Relaxed structures from a DFT study of Si on In's site next to a vacancy of In in In2O3 (Ia-3)

They can include metastable forms and reference structures, such as a clean host or a free molecule. Learned potentials proposed many of the starting structures, and made any amorphous part.

A periodic cell (In62O96Si, charge -2), relaxed in HSE06:
159
Lattice="-10.1395 0 10.1395 -10.1395 0 -10.1395 0 -10.1395 -10.1395" pbc="T T T"
In -10.466 -10.132 -17.753
O -8.908 -9.022 -16.823
O -11.666 -8.932 -16.332
In -10.111 -7.592 -15.566
In -7.563 -9.8 -15.242
O -13.646 -8.913 -14.181
O -8.935 -8.559 -14.097
O -11.225 -6.566 -14.075
O -6.241 -9.015 -13.654
In -9.752 -10.123 -12.739
In -4.725 -10.136 -12.672
In -12.678 -7.565 -12.715
In -7.6 -7.601 -12.687
In -10.476 -5.054 -12.68
In -14.793 -10.04 -12.633
O -11.169 -8.814 -12.095
O -8.95 -6.196 -11.731
O -14.191 -8.395 -11.519
O -8.532 -8.962 -11.282
O -3.956 -8.583 -11.312
O -6.19 -6.633 -11.326
O -11.709 -6.213 -11.28
O -11.243 -3.474 -11.349
In -10.249 -7.688 -10.572
In -7.673 -5.464 -10.158
In -2.535 -9.796 -10.134
In -12.703 -4.735 -10.13
In -15.097 -7.618 -9.84
In -5.089 -7.616 -9.798
In -10.133 -2.538 -9.808
O -11.391 -9.159 -9.451
O -13.797 -6.18 -9.146
O -13.969 -9.581 -8.994
O -6.64 -8.958 -9.033
O -16.668 -8.948 -9.036
O -9.156 -6.741 -8.987
O -3.539 -6.265 -9.028
O -8.593 -3.923 -9.021
O -11.689 -1.177 -9.029
O -1.123 -8.567 -8.945
O -14.099 -3.431 -8.934
O -3.881 -9.028 -8.567
O -16.444 -6.189 -8.561
O -6.319 -6.196 -8.595
O -11.341 -3.929 -8.604
O -8.938 -1.122 -8.59
In -10.558 -10.111 -7.585
In -5.425 -10.133 -7.591
In -17.687 -7.611 -7.613
In -7.646 -7.625 -7.636
In -2.535 -7.608 -7.608
In -14.833 -5.114 -7.612
In -9.847 -5.099 -7.61
In -4.778 -5.113 -7.591
In -7.633 -2.56 -7.592
In -12.671 -2.518 -7.606
O -8.933 -9.041 -6.692
O -1.194 -6.181 -6.669
O -6.276 -3.967 -6.63
O -16.387 -3.925 -6.637
O -14.013 -1.066 -6.599
O -11.235 -6.012 -6.44
O -16.259 -8.625 -6.297
O -6.19 -8.562 -6.28
O -3.959 -6.651 -6.287
O -9.024 -3.502 -6.263
O -11.239 -1.549 -6.277
O -18.687 -6.265 -6.191
O -8.523 -6.281 -6.23
O -13.612 -3.78 -6.169
O -6.633 -1.218 -6.2
O -11.587 -9.049 -6.114
O -14.274 -6.421 -6.099
O -3.558 -3.917 -6.143
In -10.223 -7.584 -5.453
In -15.173 -2.515 -5.395
In -5.094 -2.536 -5.382
In -7.621 -9.765 -5.087
In -12.705 -5.42 -5.091
In -2.521 -5.416 -5.076
In -7.624 -4.751 -5.079
In -17.704 -4.721 -5.082
In -12.651 -0.322 -5.063
In -15.195 -7.584 -4.718
In -5.081 -7.604 -4.735
In -10.156 -2.569 -4.737
O -6.635 -6.265 -3.959
O -1.563 -3.851 -3.964
O -8.55 -1.203 -3.974
O -13.641 -8.937 -3.927
O -9.03 -8.551 -3.896
O -16.779 -6.238 -3.926
O -11.73 -3.872 -3.906
O -16.292 -3.478 -3.861
O -6.203 -3.516 -3.869
O -3.951 -1.561 -3.865
O -11.272 -6.668 -3.804
O -14.071 -1.52 -3.773
O -3.881 -6.142 -3.552
O -6.277 -9.038 -3.509
O -8.956 -3.97 -3.504
O -19.058 -3.937 -3.503
O -11.297 -1.129 -3.545
O -14.004 -6.16 -3.373
In -9.781 -10.118 -2.547
In -12.679 -7.601 -2.505
In -7.604 -7.599 -2.542
In -10.51 -5.09 -2.543
In -5.414 -5.081 -2.519
In -15.544 -5.05 -2.513
In -17.706 -2.515 -2.543
In -12.608 -2.459 -2.49
In -7.616 -2.546 -2.533
In -2.533 -2.528 -2.533
O -8.966 -6.189 -1.563
O -3.886 -3.93 -1.58
O -6.268 -1.117 -1.568
O -11.319 -9.027 -1.546
O -14.017 -3.801 -1.518
O -16.257 -1.125 -1.518
O -6.226 -6.619 -1.195
O -11.256 -3.502 -1.164
O -19.096 -1.558 -1.193
O -9.042 -1.577 -1.199
O -8.554 -8.95 -1.106
O -11.719 -6.252 -1.061
O -16.796 -3.892 -1.105
O -6.648 -3.866 -1.106
O -3.506 -1.185 -1.111
O -13.222 -0.854 -0.989
In -10.139 -7.597 -0.339
In -15.264 -2.582 -0.277
In -5.08 -2.53 -0.338
In -7.59 -5.432 0.011
In -12.684 -4.715 0.025
In -7.637 -0.351 -0.004
In -17.704 -0.328 0.007
In -10.138 -2.561 0.356
Si -12.675 -0.048 0.374
O -8.573 -3.882 1.119
O -9.027 -6.656 1.199
O -14.126 -3.533 1.235
O -16.366 -1.609 1.212
O -6.235 -1.552 1.195
O -11.929 -1.323 1.164
O -11.334 -3.968 1.584
O -9.049 -1.134 1.565
In -9.771 -5.087 2.534
In -7.609 -2.534 2.55
In -15.491 -0.044 2.506
In -12.698 -2.633 2.643
O -14.019 -1.143 3.549
O -9.013 -3.513 3.881
O -11.26 -1.64 3.87
O -6.639 -1.186 3.963
In -12.656 -0.318 5.08
In -10.125 -2.532 5.423
O -8.552 -1.182 6.192
O -11.315 -1.113 6.653

A periodic cell (In62O96Si, charge -2), relaxed in DD-r2SCAN (23.2% exact exchange):
159
Lattice="-10.079 0 10.079 -10.079 0 -10.079 0 -10.079 -10.079" pbc="T T T"
In -10.405 -10.073 -17.643
O -8.856 -8.973 -16.716
O -11.6 -8.879 -16.228
In -10.055 -7.55 -15.466
In -7.524 -9.746 -15.144
O -13.569 -8.859 -14.096
O -8.889 -8.512 -14.003
O -11.158 -6.53 -13.984
O -6.212 -8.969 -13.565
In -9.699 -10.068 -12.658
In -14.709 -9.983 -12.557
In -7.559 -7.559 -12.605
In -12.607 -7.519 -12.635
In -10.414 -5.025 -12.602
O -11.114 -8.771 -12.019
O -8.899 -6.159 -11.656
O -14.107 -8.351 -11.443
O -6.153 -6.595 -11.256
O -11.176 -3.453 -11.281
O -8.489 -8.908 -11.205
O -3.939 -8.534 -11.243
O -11.641 -6.178 -11.208
In -10.194 -7.643 -10.504
In -2.524 -9.741 -10.069
In -7.628 -5.429 -10.095
In -12.626 -4.708 -10.065
In -15.009 -7.579 -9.771
In -5.062 -7.572 -9.736
In -10.075 -2.522 -9.748
O -11.329 -9.105 -9.393
O -13.713 -6.147 -9.089
O -16.576 -8.893 -8.977
O -6.604 -8.905 -8.979
O -3.521 -6.23 -8.972
O -8.544 -3.897 -8.967
O -11.622 -1.173 -8.974
O -13.895 -9.53 -8.94
O -1.117 -8.518 -8.885
O -9.107 -6.703 -8.927
O -14.019 -3.412 -8.874
O -3.859 -8.978 -8.512
O -6.287 -6.157 -8.54
O -16.348 -6.149 -8.504
O -11.276 -3.907 -8.549
O -8.884 -1.113 -8.534
In -17.584 -7.566 -7.56
In -7.603 -7.582 -7.588
In -2.523 -7.564 -7.558
In -14.745 -5.082 -7.565
In -9.791 -5.07 -7.563
In -12.597 -2.505 -7.556
In -5.394 -10.075 -7.543
In -10.499 -10.048 -7.539
In -4.753 -5.082 -7.543
In -7.589 -2.546 -7.545
O -8.882 -8.992 -6.649
O -1.192 -6.143 -6.625
O -16.293 -3.904 -6.595
O -6.244 -3.948 -6.587
O -13.928 -1.058 -6.558
O -11.174 -5.971 -6.397
O -16.165 -8.576 -6.252
O -6.155 -8.511 -6.242
O -3.941 -6.613 -6.248
O -8.476 -6.249 -6.185
O -8.975 -3.485 -6.225
O -11.17 -1.542 -6.238
O -6.597 -1.215 -6.156
O -11.524 -8.99 -6.074
O -14.2 -6.385 -6.061
O -18.578 -6.231 -6.145
O -3.541 -3.894 -6.1
O -13.532 -3.758 -6.124
In -10.164 -7.537 -5.416
In -15.086 -2.501 -5.359
In -5.067 -2.524 -5.345
In -7.579 -9.708 -5.054
In -12.637 -5.392 -5.054
In -2.508 -5.385 -5.042
In -17.599 -4.695 -5.047
In -7.583 -4.725 -5.043
In -12.578 -0.321 -5.029
In -5.056 -7.559 -4.704
In -15.109 -7.543 -4.682
In -10.099 -2.559 -4.707
O -13.563 -8.886 -3.9
O -8.982 -8.501 -3.868
O -16.681 -6.206 -3.898
O -6.6 -6.232 -3.932
O -11.665 -3.851 -3.882
O -1.557 -3.828 -3.942
O -8.503 -1.203 -3.95
O -11.203 -6.632 -3.774
O -16.195 -3.459 -3.832
O -6.167 -3.498 -3.838
O -3.935 -1.555 -3.837
O -13.994 -1.514 -3.749
O -6.245 -8.989 -3.485
O -3.86 -6.104 -3.527
O -8.905 -3.952 -3.478
O -18.944 -3.917 -3.478
O -11.235 -1.125 -3.52
O -13.92 -6.125 -3.348
In -9.727 -10.06 -2.529
In -12.604 -7.561 -2.486
In -7.562 -7.556 -2.522
In -10.45 -5.062 -2.522
In -5.384 -5.055 -2.496
In -15.453 -5.02 -2.492
In -17.601 -2.5 -2.522
In -12.538 -2.45 -2.476
In -7.575 -2.534 -2.514
In -2.522 -2.515 -2.515
In -4.702 0 -2.511
O -3.864 -3.911 -1.566
O -6.239 -1.111 -1.554
O -11.257 -8.979 -1.533
O -8.912 -6.15 -1.547
O -13.935 -3.784 -1.507
O -16.168 -1.115 -1.507
O -6.187 -6.585 -1.182
O -11.19 -3.485 -1.155
O -8.997 -1.571 -1.19
O -18.989 -1.548 -1.184
O -8.507 -8.896 -1.093
O -16.695 -3.865 -1.089
O -6.612 -3.844 -1.092
O -3.489 -1.182 -1.097
O -11.652 -6.222 -1.048
O -13.16 -0.863 -0.98
In -10.08 -7.555 -0.331
In -15.165 -2.556 -0.273
In -5.053 -2.517 -0.331
In -7.547 -5.402 0.017
In -12.612 -4.691 0.028
In -7.597 -0.351 0.002
In -17.601 -0.326 0.012
In -10.084 -2.546 0.358
Si -12.605 -0.051 0.37
O -8.525 -3.858 1.114
O -8.977 -6.619 1.201
O -14.044 -3.51 1.233
O -16.266 -1.599 1.211
O -6.198 -1.545 1.194
O -11.86 -1.32 1.153
O -11.271 -3.95 1.58
O -8.996 -1.125 1.56
In -9.716 -5.057 2.524
In -7.567 -2.519 2.538
In -15.404 -0.043 2.499
In -12.623 -2.619 2.631
O -13.935 -1.136 3.53
O -11.191 -1.628 3.846
O -8.965 -3.493 3.861
O -6.602 -1.182 3.946
In -12.586 -0.317 5.052
In -10.066 -2.517 5.393
O -8.503 -1.178 6.157
O -11.254 -1.105 6.615

A periodic cell (In62O96Si, charge -2), relaxed in r2SCAN:
159
Lattice="-10.1569 0 10.1569 -10.1569 0 -10.1569 0 -10.1569 -10.1569" pbc="T T T"
In -10.486 -10.151 -17.779
O -8.926 -9.04 -16.846
O -11.692 -8.95 -16.355
In -10.132 -7.608 -15.588
In -7.581 -9.821 -15.262
O -13.672 -8.928 -14.201
O -8.957 -8.576 -14.112
O -11.245 -6.583 -14.092
O -6.258 -9.035 -13.669
In -9.774 -10.144 -12.757
In -14.82 -10.058 -12.651
In -12.703 -7.577 -12.735
In -7.617 -7.616 -12.703
In -10.495 -5.063 -12.698
O -11.205 -8.843 -12.107
O -8.971 -6.209 -11.747
O -14.209 -8.412 -11.527
O -11.266 -3.48 -11.366
O -8.555 -8.977 -11.293
O -3.968 -8.598 -11.328
O -6.203 -6.647 -11.342
O -11.733 -6.226 -11.297
In -10.273 -7.704 -10.585
In -7.688 -5.471 -10.173
In -2.544 -9.815 -10.147
In -12.725 -4.745 -10.143
In -15.121 -7.635 -9.843
In -5.102 -7.631 -9.81
In -10.153 -2.542 -9.822
O -11.422 -9.172 -9.466
O -13.804 -6.202 -9.147
O -14.002 -9.598 -9.009
O -16.704 -8.963 -9.045
O -6.657 -8.976 -9.046
O -1.127 -8.582 -8.956
O -9.177 -6.756 -8.997
O -3.547 -6.278 -9.04
O -8.61 -3.93 -9.034
O -11.714 -1.181 -9.042
O -14.127 -3.441 -8.944
O -3.891 -9.046 -8.576
O -16.466 -6.202 -8.57
O -6.334 -6.207 -8.604
O -11.364 -3.936 -8.613
O -8.954 -1.123 -8.598
In -5.438 -10.153 -7.601
In -10.585 -10.125 -7.598
In -17.719 -7.626 -7.619
In -7.664 -7.64 -7.647
In -2.543 -7.623 -7.617
In -14.855 -5.123 -7.621
In -9.868 -5.11 -7.62
In -4.789 -5.122 -7.601
In -7.648 -2.566 -7.604
In -12.695 -2.524 -7.615
O -8.956 -9.059 -6.7
O -1.199 -6.193 -6.678
O -6.291 -3.976 -6.639
O -16.416 -3.935 -6.647
O -14.038 -1.07 -6.61
O -11.268 -6.029 -6.46
O -16.29 -8.64 -6.3
O -6.205 -8.575 -6.289
O -3.969 -6.666 -6.294
O -9.044 -3.512 -6.272
O -11.259 -1.555 -6.284
O -18.719 -6.278 -6.195
O -8.543 -6.295 -6.234
O -13.636 -3.793 -6.174
O -6.649 -1.222 -6.207
O -11.628 -9.052 -6.132
O -14.297 -6.448 -6.114
O -3.568 -3.926 -6.147
In -10.244 -7.598 -5.462
In -15.202 -2.522 -5.401
In -5.107 -2.542 -5.387
In -7.638 -9.783 -5.092
In -12.732 -5.437 -5.094
In -2.527 -5.427 -5.082
In -7.641 -4.761 -5.083
In -17.736 -4.73 -5.086
In -12.676 -0.325 -5.067
In -15.226 -7.599 -4.719
In -5.094 -7.618 -4.74
In -10.177 -2.578 -4.742
O -6.652 -6.279 -3.961
O -1.57 -3.859 -3.97
O -8.567 -1.211 -3.979
O -13.666 -8.955 -3.929
O -9.051 -8.566 -3.899
O -16.811 -6.252 -3.928
O -11.757 -3.883 -3.912
O -16.321 -3.486 -3.863
O -6.216 -3.524 -3.87
O -3.963 -1.566 -3.868
O -11.293 -6.684 -3.809
O -14.1 -1.526 -3.778
O -3.891 -6.153 -3.554
O -6.291 -9.057 -3.51
O -8.975 -3.981 -3.504
O -19.091 -3.946 -3.502
O -11.32 -1.134 -3.544
O -14.03 -6.173 -3.376
In -9.801 -10.138 -2.547
In -12.702 -7.619 -2.506
In -7.62 -7.615 -2.541
In -15.572 -5.058 -2.51
In -10.531 -5.101 -2.543
In -5.426 -5.094 -2.517
In -7.633 -2.553 -2.533
In -17.736 -2.52 -2.54
In -12.634 -2.468 -2.493
In -2.541 -2.535 -2.534
In -4.737 0.001 -2.532
O -8.982 -6.199 -1.561
O -3.895 -3.94 -1.579
O -6.286 -1.12 -1.567
O -11.343 -9.046 -1.546
O -14.041 -3.813 -1.522
O -16.292 -1.122 -1.521
O -6.234 -6.638 -1.189
O -11.277 -3.51 -1.163
O -19.135 -1.562 -1.191
O -9.065 -1.583 -1.198
O -8.571 -8.965 -1.102
O -11.743 -6.268 -1.059
O -16.823 -3.894 -1.098
O -6.663 -3.875 -1.102
O -3.515 -1.19 -1.107
O -13.267 -0.868 -0.984
In -10.158 -7.613 -0.334
In -15.277 -2.572 -0.277
In -5.092 -2.537 -0.334
In -7.604 -5.444 0.017
In -12.709 -4.726 0.028
In -7.656 -0.354 0.002
In -17.737 -0.33 0.012
In -10.162 -2.564 0.361
Si -12.706 -0.048 0.374
O -8.589 -3.889 1.124
O -9.043 -6.671 1.208
O -14.15 -3.537 1.242
O -16.393 -1.613 1.219
O -6.247 -1.559 1.202
O -11.957 -1.325 1.164
O -11.356 -3.977 1.593
O -9.068 -1.133 1.574
In -9.79 -5.096 2.543
In -15.523 -0.044 2.517
In -7.626 -2.539 2.558
In -12.721 -2.639 2.652
O -14.044 -1.146 3.556
O -9.033 -3.519 3.892
O -11.28 -1.64 3.879
O -6.655 -1.19 3.976
In -12.682 -0.319 5.091
In -10.144 -2.536 5.437
O -8.568 -1.186 6.206
O -11.339 -1.115 6.668
